Relaxed point defects in TaWSi4 (P6422)

Each is one defect in a periodic cell, named by the atoms that it adds and removes. Nearby atoms may have rearranged, and its site needn't be the most stable one. Unless it was free, the lattice is the bulk crystal's, which may come from another functional.

One interstitial H atom (HSi36Ta9W9), relaxed in r2SCAN with the lattice free:
55
Lattice="-0.0013 -8.1284 0.0015 7.0519 -4.0631 0.0066 0.0107 -0.0024 13.0839" pbc="T T T"
Si 2.352 -5.417 0.019
Si 5.814 -8.797 2.168
Si 3.556 -7.5 2.168
W 1.158 -6.118 2.17
W 5.86 -6.117 2.167
Si 3.467 -4.729 2.173
Si 1.204 -3.437 2.16
Si 5.91 -3.436 2.166
W 3.51 -2.053 2.166
Si 1.11 -0.671 2.163
Ta 5.858 -10.181 4.342
Si 3.536 -8.802 4.336
Si 1.12 -7.493 4.343
Si 5.824 -7.491 4.346
Ta 3.508 -6.117 4.345
Si 1.191 -4.742 4.34
Si 5.894 -4.742 4.345
Si 3.473 -3.427 4.342
Ta 1.156 -2.054 4.342
Si 7.033 -10.903 6.526
Si 4.657 -9.465 6.489
W 7.032 -8.153 6.53
W 2.328 -8.146 6.518
Si 4.682 -6.847 6.521
Si 2.329 -5.385 6.519
Si 7.032 -5.384 6.525
W 4.683 -4.083 6.52
Si 2.333 -2.784 6.515
Si 5.717 -8.766 8.632
Si 3.517 -7.473 8.709
Ta 1.17 -6.113 8.717
Ta 5.859 -6.121 8.708
Si 3.486 -4.738 8.702
Si 1.204 -3.4 8.682
Si 5.894 -3.44 8.697
Ta 3.511 -2.046 8.696
Si 1.127 -0.68 8.699
H 7.012 -9.206 9.83
W 5.841 -10.188 10.886
Si 3.555 -8.793 10.89
Si 1.117 -7.514 10.895
Si 5.803 -7.473 10.911
W 3.521 -6.11 10.895
Si 1.349 -4.686 10.949
Si 5.919 -4.74 10.894
Si 3.509 -3.41 10.884
W 1.174 -2.055 10.884
Si 7.044 -10.892 13.076
Si 4.694 -9.464 13.077
Ta 2.343 -8.152 13.073
Ta 7.048 -8.156 13.065
Si 4.694 -6.833 13.08
Si 7.047 -5.404 13.074
Ta 4.698 -4.086 13.076
Si 2.347 -2.769 13.072
